Relaxed structures: Fd-3m MgAl2O4(100) on Pbam PbZrO3(001)

2 cells of MgAl2O4(100) on 1 of PbZrO3(001), with [011] along [100]; the film is strained by +3.5% and +3.2% in the plane and −3.8% along its normal. The learned potential PET-MAD placed the film on the substrate, for up to three pairs of terminations. DFT then relaxed up to 6 Å on each side of the interface, with the rest of the substrate held and the rest of the film rigid, and the same atoms of each slab alone.

The interface (36 Al, 18 Mg, 144 O, 24 Pb and 24 Zr atoms), relaxed in r2SCAN+rVV10:
246
Lattice="5.8805 0 0 0 11.8044 0 0 0 56" pbc="T T F"
Pb 1.123 1.361 6.915
Pb 4.069 4.543 6.923
Pb 1.805 7.257 6.931
Pb 4.75 10.448 6.93
O 4.814 0.945 7.054
O 1.878 4.953 7.055
O 3.997 6.843 7.056
O 1.06 10.867 7.056
O 0.334 2.697 8.736
O 3.272 3.201 8.734
O 2.614 8.608 8.735
O 5.556 9.095 8.73
Zr 4.384 1.483 9.021
Zr 1.443 4.419 9.021
Zr 4.435 7.383 9.02
Zr 1.496 10.324 9.021
O 5.875 5.896 9.089
O 2.944 11.802 9.091
O 2.935 5.903 9.559
O 5.878 11.8 9.56
Pb 1.174 1.439 11.095
O 4.551 1.85 11.083
O 1.608 4.05 11.084
Pb 4.113 4.468 11.096
Pb 1.763 7.347 11.097
O 4.275 7.749 11.083
O 1.337 9.956 11.084
Pb 4.701 10.369 11.098
O 0 0 12.747
O 2.94 5.902 12.747
O 2.94 0 12.954
O 0 5.902 12.954
Zr 4.36 1.469 13.135
Zr 1.42 4.433 13.135
Zr 4.46 7.371 13.135
Zr 1.52 10.335 13.135
O 0.182 2.816 13.4
O 3.122 3.086 13.4
O 2.759 8.718 13.4
O 5.699 8.989 13.4
O 4.705 1.11 15.186
Pb 1.231 1.52 15.186
Pb 4.172 4.382 15.186
O 1.764 4.792 15.186
O 4.116 7.013 15.186
Pb 1.709 7.422 15.186
Pb 4.649 10.284 15.186
O 1.176 10.694 15.186
O 0.182 2.816 16.972
O 3.122 3.086 16.972
O 2.759 8.718 16.972
O 5.699 8.989 16.972
Zr 4.36 1.469 17.237
Zr 1.42 4.433 17.237
Zr 4.46 7.371 17.237
Zr 1.52 10.335 17.237
O 2.94 0 17.418
O 0 5.902 17.418
O 0 0 17.625
O 2.94 5.902 17.625
Pb 1.189 1.45 19.283
O 4.562 1.858 19.283
O 1.622 4.045 19.283
Pb 4.129 4.452 19.283
Pb 1.752 7.352 19.283
O 4.259 7.76 19.283
O 1.319 9.947 19.283
Pb 4.692 10.354 19.283
O 0 0 20.94
O 2.94 5.902 20.94
O 2.94 0 21.147
O 0 5.902 21.147
Zr 4.36 1.469 21.328
Zr 1.42 4.433 21.328
Zr 4.46 7.371 21.328
Zr 1.52 10.335 21.328
O 0.182 2.816 21.593
O 3.122 3.086 21.593
O 2.759 8.718 21.593
O 5.699 8.989 21.593
O 4.705 1.11 23.379
Pb 1.231 1.52 23.379
Pb 4.172 4.382 23.379
O 1.764 4.792 23.379
O 4.116 7.013 23.379
Pb 1.709 7.422 23.379
Pb 4.649 10.284 23.379
O 1.176 10.694 23.379
O 0.149 2.844 25.092
O 5.732 8.944 25.094
O 3.086 3.067 25.166
O 2.761 8.725 25.237
Zr 4.373 1.484 25.424
Zr 1.45 4.405 25.429
Zr 4.44 7.4 25.423
Zr 1.497 10.369 25.436
O 2.927 0.013 25.595
O 5.869 5.885 25.645
O 2.914 5.917 25.839
O 5.829 11.757 25.772
Pb 1.562 7.325 27.374
O 4.613 1.799 27.479
O 1.363 4 27.499
Pb 4.382 4.686 27.535
O 4.524 7.691 27.488
O 1.229 9.952 27.5
Pb 4.638 10.463 27.464
Pb 1.244 1.54 27.595
O 2.793 6.051 28.97
O 2.758 0.228 29.062
O 5.604 11.465 29.436
Zr 4.358 1.641 29.506
Zr 1.658 4.448 29.485
O 5.629 5.585 29.465
Zr 4.476 7.584 29.535
Zr 1.721 10.361 29.465
O 3.334 3.333 29.826
O 3.341 9.215 29.82
O 0.39 2.427 29.885
O 0.374 8.375 30.024
Al 5.407 11.276 31.239
Al 5.367 5.368 31.259
O 4.149 6.646 31.337
O 4.235 0.786 31.367
O 0.995 4.502 31.41
O 1.078 10.497 31.392
Mg 0.86 2.638 31.988
Mg 0.881 8.617 32.017
O 5.122 11.036 33.035
Al 3.786 0.867 33.138
O 5.095 5.18 33.058
Al 3.776 6.763 33.13
O 2.538 2.38 33.157
O 5.124 2.432 33.202
O 2.541 8.295 33.163
O 5.125 8.312 33.194
O 2.688 5.291 33.304
O 2.714 11.198 33.324
Al 3.783 3.861 33.378
Al 3.799 9.756 33.376
Mg 0.938 5.243 34.074
Mg 0.953 11.15 34.078
O 3.873 1.081 35.015
O 3.862 6.979 35.013
O 0.896 1.027 35.142
Al 2.348 2.302 35.115
Al 5.328 2.32 35.102
O 3.836 3.572 35.147
O 0.895 6.926 35.144
Al 2.351 8.203 35.116
Al 5.328 8.212 35.099
O 3.848 9.469 35.148
O 0.902 3.594 35.167
O 0.905 9.494 35.163
Mg 3.822 5.308 36.067
Mg 3.823 11.207 36.063
Al 0.892 0.833 37.045
O 2.171 2.307 36.985
O 5.494 2.309 36.986
Al 0.892 3.783 37.045
Al 0.892 6.735 37.045
O 2.171 8.209 36.985
O 5.494 8.211 36.986
Al 0.892 9.685 37.045
O 2.171 5.259 37.103
O 5.494 5.258 37.103
O 2.171 11.161 37.103
O 5.494 11.161 37.103
Mg 3.832 2.308 38.02
Mg 3.832 8.21 38.02
O 0.893 0.636 38.922
O 0.891 3.98 38.923
O 0.893 6.538 38.922
O 0.891 9.882 38.923
O 3.832 0.636 39.045
O 3.832 3.98 39.045
Al 2.362 5.258 38.984
Al 5.302 5.259 38.983
O 3.832 6.538 39.045
O 3.832 9.882 39.045
Al 2.362 11.16 38.984
Al 5.302 11.161 38.983
Mg 0.892 2.308 39.948
Mg 0.892 8.21 39.948
Al 3.833 0.832 40.923
Al 3.832 3.784 40.923
O 2.553 5.26 40.864
O 5.111 5.258 40.864
Al 3.833 6.734 40.923
Al 3.832 9.686 40.923
O 2.553 11.162 40.864
O 5.111 11.16 40.864
O 2.554 2.307 40.981
O 5.111 2.308 40.982
O 2.554 8.209 40.981
O 5.111 8.21 40.982
Mg 0.892 5.259 41.898
Mg 0.892 11.161 41.898
O 3.831 1.029 42.802
O 3.833 3.587 42.8
O 3.831 6.931 42.802
O 3.833 9.489 42.8
O 0.892 1.029 42.923
Al 2.362 2.308 42.862
Al 5.302 2.307 42.862
O 0.892 3.587 42.924
O 0.892 6.931 42.923
Al 2.362 8.21 42.862
Al 5.302 8.209 42.862
O 0.892 9.489 42.924
Mg 3.773 5.261 43.814
Mg 3.773 11.163 43.814
O 5.491 2.318 44.73
O 5.491 8.22 44.73
Al 0.872 0.826 44.784
O 2.175 2.31 44.759
Al 0.913 3.755 44.827
O 5.475 5.173 44.767
Al 0.872 6.728 44.784
O 2.175 8.212 44.759
Al 0.913 9.657 44.827
O 5.475 11.075 44.767
O 2.137 5.257 44.908
O 2.137 11.159 44.908
Mg 3.849 2.463 45.785
Mg 3.849 8.365 45.785
O 0.735 0.593 46.596
Al 5.223 5.194 46.561
O 0.735 6.495 46.596
Al 5.223 11.096 46.561
O 3.953 0.7 46.747
O 3.953 6.602 46.747
O 0.831 3.96 46.823
O 0.831 9.862 46.823
O 3.749 4.137 46.881
Al 2.271 5.338 46.865
O 3.749 10.039 46.881
Al 2.271 11.24 46.865
Mg 0.801 1.977 47.998
Mg 0.801 7.879 47.998
Al 3.818 1.143 48.476
Al 3.818 7.046 48.476
O 2.223 0.574 48.581
O 2.223 6.476 48.581
O 5.155 1.882 49.094
O 5.155 7.785 49.094

The strained slab of Fd-3m MgAl2O4(100) alone (36 Al, 18 Mg and 72 O atoms), relaxed in r2SCAN+rVV10:
126
Lattice="5.8805 0 0 0 11.8044 0 0 0 32" pbc="T T F"
O 0.433 3.94 6.851
O 0.435 9.843 6.852
O 5.005 0.967 7.386
O 5.007 6.87 7.386
Al 5.593 5.28 7.475
Al 5.593 11.182 7.475
Mg 0.556 2.405 7.931
Mg 0.557 8.308 7.932
Al 3.911 0.936 9.084
O 2.536 2.378 9.134
O 2.721 5.345 9.069
Al 3.911 6.839 9.084
O 2.536 8.281 9.134
O 2.721 11.247 9.069
O 5.18 5.143 9.21
O 5.18 11.045 9.21
O 5.074 2.476 9.356
Al 3.774 3.868 9.391
O 5.075 8.378 9.356
Al 3.774 9.77 9.391
Mg 1.053 5.25 10.171
Mg 1.053 11.153 10.171
O 3.833 1.071 11.039
O 3.833 6.973 11.039
Al 2.337 2.296 11.127
Al 2.337 8.198 11.127
O 0.895 1.032 11.197
Al 5.299 2.338 11.17
O 0.903 3.601 11.227
O 3.752 3.617 11.182
O 0.896 6.934 11.197
Al 5.299 8.24 11.17
O 0.903 9.503 11.227
O 3.752 9.519 11.182
Mg 3.837 5.328 12.128
Mg 3.837 11.23 12.128
O 2.173 2.316 13.036
O 5.495 2.318 13.036
O 2.173 8.219 13.036
O 5.495 8.22 13.036
Al 0.893 0.842 13.095
Al 0.894 3.792 13.095
Al 0.893 6.744 13.095
Al 0.894 9.694 13.095
O 2.172 5.268 13.154
O 5.496 5.268 13.153
O 2.172 11.171 13.154
O 5.496 11.17 13.153
Mg 3.834 2.317 14.07
Mg 3.834 8.219 14.07
O 0.895 0.645 14.972
O 0.893 3.989 14.974
Al 2.364 5.267 15.034
Al 5.304 5.268 15.034
O 0.895 6.547 14.972
O 0.893 9.891 14.974
Al 2.364 11.169 15.034
Al 5.304 11.17 15.034
O 3.834 0.645 15.096
O 3.834 3.989 15.095
O 3.834 6.547 15.096
O 3.834 9.891 15.095
Mg 0.894 2.317 15.999
Mg 0.894 8.219 15.999
O 2.555 5.269 16.915
O 5.113 5.267 16.914
O 2.555 11.171 16.915
O 5.113 11.17 16.914
Al 3.834 0.841 16.974
O 2.555 2.316 17.032
O 5.113 2.317 17.032
Al 3.834 3.793 16.974
Al 3.834 6.743 16.974
O 2.555 8.219 17.032
O 5.113 8.22 17.032
Al 3.834 9.695 16.974
Mg 0.894 5.268 17.949
Mg 0.894 11.17 17.949
O 3.833 1.038 18.852
Al 2.364 2.317 18.913
Al 5.304 2.316 18.913
O 3.835 3.596 18.851
O 3.833 6.94 18.852
Al 2.364 8.219 18.913
Al 5.304 8.218 18.913
O 3.835 9.498 18.851
O 0.894 1.038 18.974
O 0.894 3.596 18.974
O 0.894 6.94 18.974
O 0.894 9.498 18.974
Mg 3.775 5.27 19.864
Mg 3.775 11.172 19.864
Al 0.874 0.835 20.834
O 2.177 2.319 20.809
O 5.493 2.327 20.78
O 5.477 5.182 20.818
Al 0.874 6.737 20.834
O 2.177 8.221 20.809
O 5.493 8.229 20.78
O 5.477 11.084 20.818
Al 0.915 3.764 20.877
Al 0.915 9.666 20.877
O 2.139 5.266 20.958
O 2.139 11.168 20.958
Mg 3.85 2.472 21.836
Mg 3.85 8.374 21.836
O 0.737 0.602 22.647
Al 5.225 5.203 22.611
O 0.737 6.505 22.647
Al 5.225 11.106 22.611
O 3.955 0.709 22.797
O 3.955 6.611 22.797
O 0.833 3.969 22.874
O 3.751 4.146 22.932
Al 2.273 5.347 22.916
O 0.833 9.871 22.874
O 3.751 10.048 22.932
Al 2.273 11.249 22.916
Mg 0.803 1.986 24.049
Mg 0.803 7.888 24.049
Al 3.82 1.153 24.527
Al 3.82 7.055 24.527
O 2.225 0.583 24.632
O 2.225 6.486 24.632
O 5.157 1.891 25.144
O 5.157 7.794 25.144

The interface (36 Al, 18 Mg, 144 O, 24 Pb and 24 Zr atoms), relaxed in r2SCAN+rVV10:
246
Lattice="5.8805 0 0 0 11.8044 0 0 0 56" pbc="T T F"
Pb 0.816 1.592 6.678
Pb 3.758 4.315 6.677
Pb 1.85 7.668 7.02
O 4.185 7.847 6.981
O 1.24 9.854 6.981
Pb 4.792 10.034 7.014
O 4.606 2.264 7.144
O 1.671 3.641 7.143
O 0.28 0.316 8.57
O 3.228 5.578 8.576
O 0.258 6.092 8.812
O 3.192 11.617 8.809
Zr 4.489 7.271 8.947
Zr 1.544 10.436 8.946
Zr 4.364 1.495 9.081
Zr 1.427 4.406 9.08
O 2.529 8.52 9.086
O 5.467 9.186 9.085
O 2.973 2.888 9.588
O 0.034 3.013 9.585
O 4.12 7.146 11.011
O 1.182 10.557 11.01
O 4.71 1.018 11.09
Pb 1.242 1.542 11.068
Pb 4.179 4.365 11.068
O 1.774 4.884 11.091
Pb 1.685 7.46 11.079
Pb 4.629 10.252 11.081
O 0.182 2.816 12.852
O 3.122 3.086 12.852
O 2.759 8.718 12.852
O 5.699 8.989 12.852
Zr 4.36 1.469 13.117
Zr 1.42 4.433 13.117
Zr 4.46 7.371 13.117
Zr 1.52 10.335 13.117
O 2.94 0 13.298
O 0 5.902 13.298
O 0 0 13.505
O 2.94 5.902 13.505
Pb 1.189 1.45 15.163
O 4.562 1.858 15.163
O 1.622 4.045 15.163
Pb 4.129 4.452 15.163
Pb 1.752 7.352 15.163
O 4.259 7.76 15.163
O 1.319 9.947 15.163
Pb 4.692 10.354 15.163
O 0 0 16.82
O 2.94 5.902 16.82
O 2.94 0 17.027
O 0 5.902 17.027
Zr 4.36 1.469 17.208
Zr 1.42 4.433 17.208
Zr 4.46 7.371 17.208
Zr 1.52 10.335 17.208
O 0.182 2.816 17.473
O 3.122 3.086 17.473
O 2.759 8.718 17.473
O 5.699 8.989 17.473
O 4.705 1.11 19.259
Pb 1.231 1.52 19.259
Pb 4.172 4.382 19.259
O 1.764 4.792 19.259
O 4.116 7.013 19.259
Pb 1.709 7.422 19.259
Pb 4.649 10.284 19.259
O 1.176 10.694 19.259
O 0.182 2.816 21.045
O 3.122 3.086 21.045
O 2.759 8.718 21.045
O 5.699 8.989 21.045
Zr 4.36 1.469 21.31
Zr 1.42 4.433 21.31
Zr 4.46 7.371 21.31
Zr 1.52 10.335 21.31
O 2.94 0 21.491
O 0 5.902 21.491
O 0 0 21.698
O 2.94 5.902 21.698
Pb 1.189 1.45 23.356
O 4.562 1.858 23.356
O 1.622 4.045 23.356
Pb 4.129 4.452 23.356
Pb 1.752 7.352 23.356
O 4.259 7.76 23.356
O 1.319 9.947 23.356
Pb 4.692 10.354 23.356
O 0 0 25.013
O 2.94 5.902 25.013
O 2.938 0.011 25.219
O 0.013 5.91 25.203
Zr 4.378 1.465 25.395
Zr 1.397 4.428 25.396
Zr 4.459 7.362 25.371
Zr 1.525 10.345 25.422
O 0.169 2.825 25.591
O 5.709 8.993 25.637
O 3.133 3.103 25.727
O 2.797 8.757 25.7
O 4.782 1.07 27.424
O 4.3 7.071 27.421
Pb 4.654 10.109 27.426
Pb 1.299 1.605 27.455
O 1.594 4.665 27.503
O 1.117 10.721 27.486
Pb 4.032 4.366 27.573
Pb 1.678 7.391 27.576
O 0.06 8.736 29.058
O 0.145 2.815 29.161
O 2.694 0.187 29.366
Zr 4.408 1.274 29.42
O 2.713 6.085 29.432
Zr 4.462 7.248 29.458
O 3.082 3.056 29.577
Zr 1.273 4.494 29.595
O 2.947 8.888 29.615
Zr 1.343 10.463 29.565
O 5.539 5.632 30.246
O 5.535 11.492 30.249
O 4.467 1.862 31.409
Al 3.249 3.076 31.396
O 4.487 7.831 31.435
Al 3.191 8.971 31.414
O 2.003 4.312 31.534
O 2.016 10.267 31.555
Mg 4.882 0.207 32.261
Mg 4.868 6.154 32.28
O 3.106 2.926 33.264
O 3.076 8.813 33.277
O 0.576 0.027 33.444
O 3.159 0.064 33.438
Al 1.776 4.392 33.353
O 0.574 5.925 33.436
O 3.149 5.96 33.425
Al 1.765 10.303 33.362
O 0.665 2.883 33.459
O 0.648 8.789 33.458
Al 1.841 1.502 33.6
Al 1.82 7.406 33.606
Mg 4.818 2.885 34.309
Mg 4.802 8.793 34.309
O 1.864 4.609 35.246
Al 3.342 5.848 35.327
O 1.862 10.513 35.252
Al 3.345 11.753 35.329
O 1.874 1.228 35.377
O 4.8 1.238 35.408
O 4.793 4.567 35.383
Al 0.369 5.847 35.356
O 1.868 7.126 35.378
O 4.795 7.138 35.403
O 4.792 10.47 35.385
Al 0.37 11.756 35.357
Mg 1.841 2.949 36.315
Mg 1.84 8.851 36.316
O 0.186 5.851 37.224
O 3.509 5.853 37.224
O 0.186 11.753 37.224
O 3.509 11.755 37.224
Al 4.788 1.425 37.283
O 0.186 2.901 37.342
O 3.509 2.9 37.341
Al 4.787 4.377 37.283
Al 4.788 7.327 37.283
O 0.186 8.803 37.342
O 3.509 8.802 37.341
Al 4.787 10.279 37.283
Mg 1.847 5.852 38.258
Mg 1.847 11.754 38.258
O 4.787 1.621 39.162
Al 0.377 2.9 39.222
Al 3.318 2.901 39.222
O 4.789 4.18 39.16
O 4.787 7.524 39.162
Al 0.377 8.802 39.222
Al 3.318 8.803 39.222
O 4.789 10.082 39.16
O 1.848 1.621 39.283
O 1.847 4.18 39.284
O 1.848 7.524 39.283
O 1.847 10.082 39.284
Mg 4.788 5.851 40.187
Mg 4.788 11.754 40.187
O 0.569 2.902 41.103
O 3.127 2.9 41.102
O 0.569 8.804 41.103
O 3.127 8.802 41.102
Al 1.847 1.425 41.162
Al 1.848 4.376 41.162
O 0.569 5.851 41.22
O 3.126 5.852 41.22
Al 1.847 7.328 41.162
Al 1.848 10.278 41.162
O 0.569 11.753 41.22
O 3.126 11.754 41.22
Mg 4.788 2.901 42.137
Mg 4.788 8.803 42.137
O 1.849 1.229 43.039
O 1.847 4.573 43.04
O 1.849 7.131 43.039
O 1.847 10.475 43.04
Al 0.378 5.852 43.1
Al 3.317 5.851 43.101
Al 0.378 11.754 43.1
Al 3.317 11.753 43.101
O 4.788 1.228 43.162
O 4.788 4.572 43.162
O 4.788 7.131 43.162
O 4.788 10.475 43.162
Mg 1.788 2.902 44.052
Mg 1.788 8.805 44.052
O 3.49 2.814 45.006
Al 4.768 4.37 45.022
O 0.19 5.854 44.997
O 3.506 5.862 44.968
O 3.49 8.717 45.006
Al 4.768 10.272 45.022
O 0.19 11.756 44.997
O 3.506 11.764 44.968
Al 4.809 1.397 45.065
O 0.152 2.898 45.146
Al 4.809 7.299 45.065
O 0.152 8.801 45.146
Mg 1.864 0.104 46.024
Mg 1.864 6.007 46.024
Al 3.239 2.836 46.799
O 4.631 4.137 46.834
Al 3.239 8.738 46.799
O 4.631 10.039 46.834
O 1.968 4.244 46.985
O 1.968 10.146 46.985
O 4.727 1.601 47.062
O 1.765 1.779 47.12
Al 0.286 2.98 47.104
O 4.727 7.504 47.062
O 1.765 7.681 47.12
Al 0.286 8.882 47.104
Mg 4.697 5.521 48.236
Mg 4.697 11.423 48.236
Al 1.833 4.687 48.715
Al 1.833 10.59 48.715
O 0.238 4.118 48.82
O 0.238 10.02 48.82
O 3.17 5.426 49.332
O 3.17 11.328 49.332

The interface (36 Al, 18 Mg, 144 O, 24 Pb and 24 Zr atoms), relaxed in r2SCAN+rVV10:
246
Lattice="5.8805 0 0 0 11.8044 0 0 0 56" pbc="T T F"
O 0.055 2.835 6.803
O 2.994 3.064 6.805
O 2.888 8.742 6.801
O 5.832 8.959 6.791
O 2.938 0.002 7.078
Zr 4.312 1.585 7.105
Zr 1.372 4.317 7.107
O 5.872 5.895 7.083
Zr 4.505 7.492 7.105
Zr 1.564 10.216 7.108
O 2.937 5.903 7.388
O 0.001 11.802 7.388
Pb 1.255 1.322 8.903
Pb 4.201 4.589 8.9
Pb 1.68 7.224 8.912
Pb 4.617 10.495 8.919
O 4.401 1.775 9.045
O 1.453 4.12 9.046
O 4.426 7.681 9.046
O 1.484 10.019 9.047
O 0.002 0 10.642
O 2.937 5.905 10.639
O 5.878 5.901 10.981
O 2.945 11.802 10.978
Zr 4.368 1.481 11.121
Zr 1.427 4.426 11.12
Zr 4.452 7.381 11.12
Zr 1.513 10.328 11.121
O 0.182 2.816 11.378
O 3.122 3.086 11.378
O 2.759 8.718 11.378
O 5.699 8.989 11.378
O 4.705 1.11 13.164
Pb 1.231 1.52 13.164
Pb 4.172 4.382 13.164
O 1.764 4.792 13.164
O 4.116 7.013 13.164
Pb 1.709 7.422 13.164
Pb 4.649 10.284 13.164
O 1.176 10.694 13.164
O 0.182 2.816 14.95
O 3.122 3.086 14.95
O 2.759 8.718 14.95
O 5.699 8.989 14.95
Zr 4.36 1.469 15.215
Zr 1.42 4.433 15.215
Zr 4.46 7.371 15.215
Zr 1.52 10.335 15.215
O 2.94 0 15.395
O 0 5.902 15.395
O 0 0 15.603
O 2.94 5.902 15.603
Pb 1.189 1.45 17.26
O 4.562 1.858 17.26
O 1.622 4.045 17.26
Pb 4.129 4.452 17.26
Pb 1.752 7.352 17.26
O 4.259 7.76 17.26
O 1.319 9.947 17.26
Pb 4.692 10.354 17.26
O 0 0 18.918
O 2.94 5.902 18.918
O 2.94 0 19.125
O 0 5.902 19.125
Zr 4.36 1.469 19.306
Zr 1.42 4.433 19.306
Zr 4.46 7.371 19.306
Zr 1.52 10.335 19.306
O 0.182 2.816 19.571
O 3.122 3.086 19.571
O 2.759 8.718 19.571
O 5.699 8.989 19.571
O 4.705 1.11 21.357
Pb 1.231 1.52 21.357
Pb 4.172 4.382 21.357
O 1.764 4.792 21.357
O 4.116 7.013 21.357
Pb 1.709 7.422 21.357
Pb 4.649 10.284 21.357
O 1.176 10.694 21.357
O 0.182 2.816 23.143
O 3.122 3.086 23.143
O 2.759 8.718 23.143
O 5.699 8.989 23.143
Zr 4.36 1.469 23.408
Zr 1.42 4.433 23.408
Zr 4.46 7.371 23.408
Zr 1.52 10.335 23.408
O 2.94 0 23.588
O 0 5.902 23.588
O 0 0 23.796
O 2.94 5.902 23.796
O 1.247 9.946 25.423
Pb 4.719 10.334 25.416
Pb 1.2 1.42 25.484
O 4.52 1.861 25.455
O 1.618 4.12 25.475
Pb 4.085 4.392 25.48
Pb 1.741 7.27 25.461
O 4.383 7.67 25.477
O 5.763 11.757 27.11
O 2.933 5.962 27.216
O 2.792 0.172 27.256
Zr 4.373 1.471 27.501
Zr 4.444 7.399 27.507
Zr 1.596 10.29 27.462
O 3.196 3.17 27.598
Zr 1.405 4.337 27.565
O 0.034 5.906 27.555
O 2.951 8.848 27.606
O 0.186 2.735 27.78
O 5.817 8.922 27.785
Pb 4.175 4.482 29.381
Pb 4.831 10.294 29.377
O 1.257 10.813 29.399
O 1.918 4.725 29.538
Pb 1.595 7.018 29.541
Pb 1.601 1.185 29.587
O 4.133 1.25 29.7
O 4.026 7.199 29.769
O 5.656 9.101 31.14
Al 4.98 7.524 31.225
Al 4.789 1.594 31.301
O 0.222 6.238 31.338
O 0.266 0.559 31.459
O 4.443 3.301 31.558
Mg 0.116 4.597 32.218
Mg 0.243 10.598 32.22
O 4.331 7.591 32.978
O 4.43 1.471 33.168
O 2.066 1.74 33.217
Al 3.292 3.182 33.199
O 1.915 4.629 33.25
O 1.972 7.619 33.308
O 1.9 10.531 33.33
O 4.374 10.508 33.333
O 4.435 4.841 33.438
Al 3.08 6.164 33.441
Al 3.123 9.029 33.407
Al 3.112 0.241 33.47
Mg 0.317 1.609 34.087
Mg 0.208 7.526 34.089
O 3.211 3.362 35.124
O 0.228 3.312 35.236
Al 1.679 4.579 35.199
Al 4.636 4.646 35.24
O 3.106 5.909 35.249
O 3.175 9.242 35.22
Al 1.661 10.495 35.246
Al 4.642 10.509 35.226
O 0.222 5.91 35.283
O 0.205 9.207 35.255
O 0.225 11.787 35.263
O 3.139 11.775 35.255
Mg 3.156 1.705 36.182
Mg 3.139 7.572 36.239
O 1.492 4.602 37.102
O 4.815 4.604 37.102
O 1.492 10.505 37.102
O 4.815 10.506 37.102
Al 0.214 0.176 37.161
O 1.492 1.652 37.22
O 4.815 1.651 37.219
Al 0.213 3.128 37.161
Al 0.214 6.078 37.161
O 1.492 7.554 37.22
O 4.815 7.554 37.219
Al 0.213 9.03 37.161
Mg 3.153 4.603 38.136
Mg 3.153 10.505 38.136
O 0.212 0.373 39.04
O 0.214 2.931 39.038
O 0.212 6.275 39.04
O 0.214 8.833 39.038
Al 1.683 1.651 39.1
Al 4.624 1.652 39.1
Al 1.683 7.553 39.1
Al 4.624 7.554 39.1
O 3.154 0.373 39.161
O 3.153 2.931 39.162
O 3.154 6.275 39.161
O 3.153 8.833 39.162
Mg 0.213 4.603 40.064
Mg 0.213 10.505 40.064
Al 3.153 0.177 41.04
O 1.875 1.653 40.981
O 4.433 1.651 40.98
Al 3.154 3.127 41.039
Al 3.153 6.079 41.04
O 1.875 7.555 40.981
O 4.433 7.554 40.98
Al 3.154 9.029 41.039
O 1.875 4.603 41.098
O 4.432 4.603 41.098
O 1.875 10.505 41.098
O 4.432 10.506 41.098
Mg 0.213 1.652 42.015
Mg 0.213 7.554 42.015
O 3.153 3.324 42.918
O 3.155 5.882 42.917
O 3.153 9.226 42.918
O 3.155 11.784 42.917
O 0.213 3.324 43.04
Al 1.683 4.603 42.978
Al 4.623 4.602 42.979
O 0.213 5.882 43.04
O 0.213 9.226 43.04
Al 1.683 10.505 42.978
Al 4.623 10.504 42.979
O 0.213 11.784 43.04
Mg 3.095 1.654 43.93
Mg 3.095 7.556 43.93
O 4.812 4.613 44.846
O 4.812 10.515 44.846
Al 0.235 0.148 44.943
O 4.796 1.566 44.883
Al 0.193 3.121 44.9
O 1.496 4.605 44.875
Al 0.235 6.05 44.943
O 4.796 7.468 44.883
Al 0.193 9.023 44.9
O 1.496 10.507 44.875
O 1.458 1.65 45.024
O 1.458 7.552 45.024
Mg 3.17 4.758 45.902
Mg 3.17 10.66 45.902
Al 4.545 1.587 46.677
O 0.057 2.888 46.712
Al 4.545 7.489 46.677
O 0.057 8.79 46.712
O 0.152 0.353 46.94
O 3.274 2.995 46.863
O 0.152 6.255 46.94
O 3.274 8.897 46.863
O 3.071 0.53 46.997
Al 1.593 1.731 46.981
O 3.071 6.432 46.997
Al 1.593 7.633 46.981
Mg 0.122 4.272 48.114
Mg 0.122 10.175 48.114
Al 3.139 3.439 48.592
Al 3.139 9.341 48.592
O 1.544 2.869 48.697
O 1.544 8.771 48.697
O 4.476 4.178 49.21
O 4.476 10.08 49.21
